Relaxed structures: HfSe2 on Mo0.75W0.25Te2

In the stack, the two sheets are strained by up to about 3% to share a cell.

The stack (Hf13Mo12Se26Te32W4), relaxed in r2SCAN+rVV10:
87
Lattice="13.8544 0 0 -6.9272 11.9982 0 0 0 24.3621" pbc="T T F"
Te -0.004 2 6.97
Te 3.466 2 6.971
Te 6.925 1.998 6.973
Te 10.392 1.998 6.972
Te -1.732 5 6.971
Te 1.731 5.003 6.974
Te 5.195 4.999 6.97
Te 8.66 5.002 6.973
Te -3.464 7.997 6.971
Te 0.003 7.997 6.974
Te 3.46 7.995 6.972
Te 6.931 7.996 6.969
Te -5.194 10.999 6.965
Te -1.73 11.002 6.972
Te 1.731 10.997 6.97
Te 5.194 11 6.968
Mo 0.001 -0.001 8.789
Mo 3.462 0.002 8.793
Mo 6.931 -0.001 8.799
W 1.729 3 8.797
Mo 5.195 3.003 8.799
W 8.658 3 8.8
Mo 12.119 3.004 8.797
Mo -3.46 5.999 8.799
Mo -0.004 5.998 8.801
Mo 3.466 5.994 8.799
Mo 6.926 5.996 8.797
Mo -5.193 9.003 8.791
W -1.729 9.001 8.799
Mo 1.733 9 8.799
W 5.196 8.995 8.793
Mo 3.459 11.995 8.795
Te -0.01 1.996 10.617
Te 3.46 2.001 10.622
Te 6.924 1.999 10.629
Te 10.391 1.993 10.624
Te -1.734 5 10.632
Te 1.729 5.001 10.63
Te 5.198 4.999 10.629
Te 8.662 5.004 10.627
Te -3.463 8.005 10.622
Te 0.004 7.998 10.631
Te 3.466 7.992 10.624
Te 6.936 7.998 10.614
Te -5.197 11.002 10.611
Te -1.733 11.007 10.624
Te 1.734 10.994 10.628
Te 5.197 10.996 10.611
Se 8.302 0.481 14.284
Se 4.577 1.398 14.287
Se 0.85 2.326 14.29
Se 10.97 3.25 14.285
Se 7.235 4.168 14.282
Se 3.507 5.094 14.283
Se -0.221 6.015 14.278
Se -3.956 6.932 14.288
Se 6.165 7.861 14.293
Se 2.437 8.788 14.284
Se -1.289 9.702 14.284
Se -5.017 10.625 14.298
Se 5.105 11.558 14.296
Hf 0.31 0.171 15.807
Hf 10.434 1.094 15.806
Hf 6.705 2.016 15.806
Hf 2.974 2.939 15.805
Hf -0.756 3.863 15.804
Hf 9.368 4.785 15.806
Hf 5.638 5.706 15.806
Hf 1.908 6.63 15.803
Hf -1.82 7.553 15.803
Hf 8.304 8.476 15.806
Hf 4.572 9.398 15.806
Hf 0.843 10.322 15.804
Hf -2.886 11.245 15.806
Se 2.442 0.787 17.323
Se 12.566 1.709 17.323
Se 8.836 2.632 17.323
Se 5.106 3.554 17.323
Se 1.377 4.479 17.323
Se -2.352 5.399 17.323
Se 7.769 6.322 17.323
Se 4.038 7.247 17.323
Se 0.31 8.168 17.322
Se -3.418 9.089 17.323
Se 6.703 10.015 17.323
Se 2.972 10.938 17.322
Se -0.755 11.859 17.323
